Relaxed surfaces of YSI (R3m)

Miller indices refer to the conventional cell with roughly a = 4.1 Å, c = 19.1 Å. A slab's termination, or an adsorbate's site, needn't be the most stable one. Unless it was free, the lattice is the bulk crystal's, which may come from another functional.

A (0001) slab (2 I, 2 S and 2 Y atoms), relaxed in r2SCAN+rVV10 with the first 3 atoms held:
6
Lattice="4.1451 0 0 -2.0725 3.5897 0 0 0 24.963" pbc="T T F"
I 2.073 1.197 10.843
S 0 2.393 14.12
Y 2.073 1.197 15.252
S 0 0 7.65
Y 0 2.393 8.765
I 0 0 17.331

A (11-20) slab (16 I, 16 S and 16 Y atoms), relaxed in r2SCAN+rVV10:
48
Lattice="6.8981 0 0 1.9166 13.4671 0 0 0 31.8802" pbc="T T F"
I 3.677 11.31 6.919
S 5.108 1.737 7.697
Y 0.016 0.075 8.015
I 5.82 8.607 9.442
I 1.586 1.897 9.736
Y 5.478 3.29 9.753
S 3.75 5.125 9.751
Y 3.354 10.248 9.864
S 8.218 11.961 9.95
I 7.199 5.195 11.648
Y 4.453 6.708 11.593
S 2.58 8.669 11.747
I 4.799 12.023 11.8
S 5.034 1.821 11.907
Y 0.092 0.084 11.959
S 3.847 5.3 13.818
I 6.005 8.619 13.777
I 1.618 1.932 13.912
Y 5.721 3.461 13.863
Y 3.252 10.116 13.886
S 8.279 11.992 13.959
S 5.099 1.903 15.933
I 7.272 5.258 15.934
Y 4.522 6.805 15.856
S 2.608 8.637 15.947
I 4.781 11.992 15.946
Y 0.115 0.071 16.024
S 3.871 5.259 17.921
Y 5.743 3.383 17.994
I 6.025 8.666 17.968
Y 3.23 10.194 18.018
I 1.598 1.885 18.103
S 8.254 12.033 18.062
Y 4.5 6.817 19.921
S 2.543 8.555 19.973
S 5.071 1.935 20.133
I 7.289 5.29 20.08
I 4.708 11.928 20.232
Y 1.962 13.442 20.287
S 3.811 5.228 21.931
Y 5.845 3.515 22.016
I 5.994 8.63 22.145
Y 2.988 10.024 22.128
S 8.157 11.858 22.129
I 1.412 1.874 22.438
Y 4.424 6.808 23.865
S 2.617 8.471 24.183
I 6.168 4.577 24.961

A (1 0 -1 10) slab (9 I, 9 S and 9 Y atoms), relaxed in r2SCAN+rVV10 with the first 12 atoms held:
27
Lattice="4.1451 0 0 0 13.6028 0 0 0 30.6294" pbc="T T F"
Y 2.073 11.422 12.309
S 0 9.831 12.735
I 2.073 3.01 12.772
Y 0 0.977 14.016
S 2.073 12.989 14.443
I 0 6.168 14.479
Y 2.073 4.135 15.723
S 0 2.544 16.15
I 2.073 9.325 16.187
Y 0 7.292 17.431
S 2.073 5.701 17.857
I 0 12.483 17.894
I 0 6.969 7.708
Y 2.073 4.961 9.2
I 2.073 10.311 9.348
S 0 3.507 9.452
Y 0 8.244 10.58
I 0 13.478 11.086
S 2.073 6.748 11.191
Y 2.073 10.416 19.116
I 2.073 2.038 19.408
S 0 8.862 19.593
Y 0 13.571 20.779
S 2.073 12.04 21.265
I 0 5.466 21.928
Y 2.073 3.229 22.107
S 0 1.734 22.8

A (10-17) slab (7 I, 7 S and 7 Y atoms), relaxed in r2SCAN+rVV10 with the first 9 atoms held:
21
Lattice="4.1451 0 0 -2.0725 10.5837 0 0 0 29.5305" pbc="T T F"
I 2.073 4.274 12.039
Y 0 2.067 12.939
S 2.073 0.428 13.103
I 0 7.115 14.233
Y 2.073 4.908 15.133
S 0 3.269 15.297
I 2.073 9.956 16.427
Y 0 7.749 17.327
S 2.073 6.11 17.492
I 0 9.025 7.668
Y 2.073 6.804 8.826
S 0 5.331 8.859
I 0 1.478 9.852
Y 0 9.82 10.693
S 2.073 8.243 11.082
I 2.073 2.266 18.421
Y 0 0.008 19.441
S 0 9.009 19.711
Y 2.073 3.007 21.271
I 0 5.248 21.464
S 0 1.429 21.727
